Relaxed structures from a DFT study of gaseous YHEt2; name: diethylhydridoyttrium

They can include metastable forms and fragments. An ion may have rearranged or come apart. Learned potentials proposed many of the starting structures.

The neutral form of YHEt2 (4 C, 11 H and 1 Y atoms, singlet), relaxed in ωB97X-D3(BJ):
16
pbc="F F F"
Y -0.871 0.065 -0.572
H -2.678 0.825 -1.077
C -0.756 -1.101 1.866
C -0.76 -1.939 0.584
H -0.371 -0.039 1.727
H -1.768 -0.97 2.286
H -0.104 -1.458 2.68
H -1.58 -2.673 0.595
H 0.194 -2.482 0.46
C 1.201 1.79 -0.786
C 1 0.659 -1.8
H 0.733 1.591 0.231
H 2.243 2.01 -0.502
H 0.741 2.737 -1.116
H 1.827 -0.071 -1.75
H 0.946 1.055 -2.826

The cation of YHEt2 (4 C, 11 H and 1 Y atoms, charge +1, doublet), relaxed in ωB97X-D3(BJ):
16
pbc="F F F"
Y 0.501 -0.684 0.298
H -0.202 -2.484 0.337
C -0.103 0.26 2.543
C -0.933 0.682 1.314
H -0.394 0.721 3.497
H 0.982 0.525 2.443
H -0.158 -0.838 2.735
H -0.921 1.774 1.176
H -1.975 0.337 1.413
C -0.118 -0.272 -2.246
C 1.282 0.232 -2.088
H -0.467 -0.086 -3.281
H -0.858 0.268 -1.616
H -0.22 -1.369 -2.111
H 1.462 1.307 -1.962
H 2.124 -0.373 -2.45

The anion of YHEt2 (4 C, 11 H and 1 Y atoms, charge -1, doublet), relaxed in ωB97X-D3(BJ):
16
pbc="F F F"
Y 0.913 -1.605 0.355
H 0.311 -3.128 -0.9
C -0.86 0.744 1.876
C -1.028 -0.712 1.416
H -1.754 1.181 2.37
H -0.615 1.411 1.029
H -0.028 0.848 2.597
H -1.876 -0.789 0.701
H -1.314 -1.349 2.281
C 0.355 0.481 -1.952
C 1.569 0.206 -1.046
H 0.513 1.269 -2.717
H -0.526 0.794 -1.362
H 0.046 -0.428 -2.503
H 1.839 1.12 -0.479
H 2.455 -0.043 -1.665

The neutral form of YEt2 (4 C, 10 H and 1 Y atoms, doublet), relaxed in ωB97X-D3(BJ):
15
pbc="F F F"
Y 0.502 -0.558 0.338
C -1.908 -1.317 1.414
C -1.46 0.142 1.323
H -2.954 -1.514 1.126
H -1.75 -1.746 2.417
H -1.336 -2.018 0.728
H -1.505 0.647 2.3
H -2.084 0.714 0.613
C 2.287 0.893 -1.164
C 0.912 0.47 -1.684
H 2.582 1.932 -1.383
H 2.386 0.85 -0.034
H 3.095 0.233 -1.521
H 0.25 1.342 -1.832
H 0.983 -0.07 -2.639

The cation of YEt2 (4 C, 10 H and 1 Y atoms, charge +1, singlet), relaxed in ωB97X-D3(BJ):
15
pbc="F F F"
Y 0.257 0.99 -0.529
C 2.179 -0.612 -0.374
C 0.895 -1.063 -1.098
H 2.682 0.247 -0.884
H 2.97 -1.371 -0.288
H 1.983 -0.307 0.684
H 0.429 -1.912 -0.575
H 1.097 -1.345 -2.144
C -2.118 0.839 0.25
C -0.989 0.71 1.292
H -2.13 1.84 -0.252
H -3.141 0.724 0.637
H -2.043 0.062 -0.552
H -1.003 -0.285 1.762
H -1.068 1.483 2.071

The anion of YEt2 (4 C, 10 H and 1 Y atoms, charge -1, singlet), relaxed in ωB97X-D3(BJ):
15
pbc="F F F"
Y 0.535 -2.006 0.472
C -1.186 0.81 1.498
C -0.886 -0.658 1.851
H -0.259 1.411 1.447
H -1.661 0.898 0.504
H -1.857 1.326 2.215
H -1.845 -1.221 1.936
H -0.444 -0.707 2.875
C 0.815 0.562 -1.825
C 1.296 -0.861 -1.489
H 1.063 1.275 -1.017
H -0.285 0.601 -1.937
H 1.241 0.981 -2.76
H 2.41 -0.869 -1.429
H 1.061 -1.541 -2.342

The neutral form of YHEt (2 C, 6 H and 1 Y atoms, doublet), relaxed in ωB97X-D3(BJ):
9
pbc="F F F"
Y 0.15 -0.272 -2.131
H -0.778 -1.662 -3.205
C 0.38 0.788 0.918
C -0.239 -0.399 0.154
H -0.028 1.749 0.579
H 0.209 0.743 2
H 1.467 0.842 0.777
H 0.161 -1.344 0.554
H -1.321 -0.444 0.354

The cation of YHEt (2 C, 6 H and 1 Y atoms, charge +1, singlet), relaxed in ωB97X-D3(BJ):
9
pbc="F F F"
Y 0.639 -0.495 -1.627
H -0.866 0.099 -2.641
C 0.204 0.628 0.53
C -0.118 -0.877 0.403
H -0.394 1.248 -0.171
H 0.013 1.06 1.513
H 1.282 0.855 0.348
H 0.43 -1.468 1.139
H -1.19 -1.051 0.508

The anion of YHEt (2 C, 6 H and 1 Y atoms, charge -1, singlet), relaxed in ωB97X-D3(BJ):
9
pbc="F F F"
Y -0.069 -0.995 -2.114
H 1.489 0.163 -2.796
C 0.19 0.555 0.853
C -0.623 -0.529 0.13
H 0.118 1.519 0.334
H -0.116 0.733 1.895
H 1.257 0.302 0.876
H -0.551 -1.484 0.681
H -1.696 -0.265 0.141
